Relaxed structures: Fm-3m Ir(110) on Cmc21 ZrGeTe4(010)

4 cells of Ir(110) on 1 of ZrGeTe4(010), with [001] along [100]; the film is strained by +4.2% and +2.3% in the plane and −1.4% along its normal. The learned potential PET-MAD placed the film on the substrate, for up to three pairs of terminations. DFT then relaxed up to 6 Å on each side of the interface, with the rest of the substrate held and the rest of the film rigid, and the same atoms of each slab alone.

The interface (Ge6Ir36Te24Zr6), relaxed in r2SCAN+rVV10:
72
Lattice="3.9951 0 0 0 11.0912 0 0 0 50.4" pbc="T T F"
Te 0.006 10.726 7.6
Te 0.002 2.08 8.837
Te 1.993 8.044 9.194
Zr 1.999 0.023 9.72
Te 1.996 4.697 10.839
Ge 3.994 7.691 10.955
Ge 1.997 2.131 11.639
Te 0.003 10.258 11.758
Zr 0 5.552 12.865
Te 0 2.52 13.383
Te 1.998 7.613 13.716
Te 1.998 5.219 15.049
Te 1.998 10.764 15.641
Te 1.998 2.068 16.975
Te 0 8.065 17.307
Zr 0 0.006 17.825
Te 0 4.695 18.959
Ge 1.998 7.665 19.058
Ge 0 2.119 19.76
Te 1.998 10.241 19.859
Zr 1.998 5.552 20.993
Te 1.998 2.52 21.511
Te 0 7.613 21.843
Te 0 5.219 23.176
Te 0 10.764 23.769
Te 0 2.068 25.102
Te 1.998 8.065 25.435
Zr 1.997 0.028 25.912
Ge 0 7.542 27.175
Te 0 10.169 27.79
Te 1.991 4.827 27.906
Ge 1.989 1.902 28.328
Zr 3.987 6.211 29.814
Te 3.985 1.092 30.159
Te 1.989 8.408 30.449
Te 1.987 3.837 31.084
Ir 3.985 5.263 32.222
Ir 3.986 8.047 32.2
Ir 3.985 2.439 32.355
Ir 3.985 10.792 32.358
Ir 1.987 1.047 33.621
Ir 1.987 6.63 33.572
Ir 1.987 9.4 33.587
Ir 1.987 3.844 33.707
Ir 3.985 5.257 34.938
Ir 3.985 8.001 34.885
Ir 3.985 10.763 34.932
Ir 3.984 2.451 34.955
Ir 1.987 1.074 36.286
Ir 1.987 3.852 36.319
Ir 1.987 6.625 36.263
Ir 1.987 9.383 36.275
Ir 3.984 2.461 37.613
Ir 3.984 5.234 37.613
Ir 3.984 8.006 37.613
Ir 3.984 10.779 37.613
Ir 1.987 1.075 38.926
Ir 1.987 3.848 38.926
Ir 1.987 6.621 38.926
Ir 1.987 9.393 38.926
Ir 3.988 2.461 40.276
Ir 3.988 5.234 40.276
Ir 3.988 8.007 40.276
Ir 3.988 10.78 40.276
Ir 1.99 1.075 41.692
Ir 1.99 3.848 41.692
Ir 1.99 6.621 41.692
Ir 1.99 9.393 41.692
Ir 3.988 2.465 42.812
Ir 3.988 5.238 42.812
Ir 3.988 8.01 42.812
Ir 3.988 10.783 42.812

The strained slab of Fm-3m Ir(110) alone (Ir36), relaxed in r2SCAN+rVV10:
36
Lattice="3.9951 0 0 0 11.0912 0 0 0 24" pbc="T T F"
Ir 3.98 2.455 6.838
Ir 3.98 5.227 6.838
Ir 3.98 8 6.838
Ir 3.98 10.772 6.838
Ir 1.982 1.069 7.939
Ir 1.982 3.842 7.938
Ir 1.982 6.614 7.939
Ir 1.982 9.387 7.938
Ir 3.98 2.455 9.371
Ir 3.98 5.228 9.371
Ir 3.98 8.001 9.371
Ir 3.98 10.774 9.371
Ir 1.983 1.069 10.675
Ir 1.983 3.841 10.675
Ir 1.983 6.614 10.675
Ir 1.983 9.387 10.675
Ir 3.979 2.455 12.004
Ir 3.979 5.228 12.004
Ir 3.979 8.001 12.004
Ir 3.979 10.773 12.004
Ir 1.982 1.069 13.317
Ir 1.982 3.842 13.317
Ir 1.982 6.615 13.317
Ir 1.982 9.388 13.317
Ir 3.983 2.456 14.667
Ir 3.983 5.229 14.667
Ir 3.983 8.001 14.667
Ir 3.983 10.774 14.667
Ir 1.986 1.069 16.083
Ir 1.986 3.842 16.083
Ir 1.986 6.615 16.083
Ir 1.986 9.388 16.083
Ir 3.984 2.459 17.203
Ir 3.984 5.232 17.203
Ir 3.984 8.005 17.203
Ir 3.984 10.777 17.203
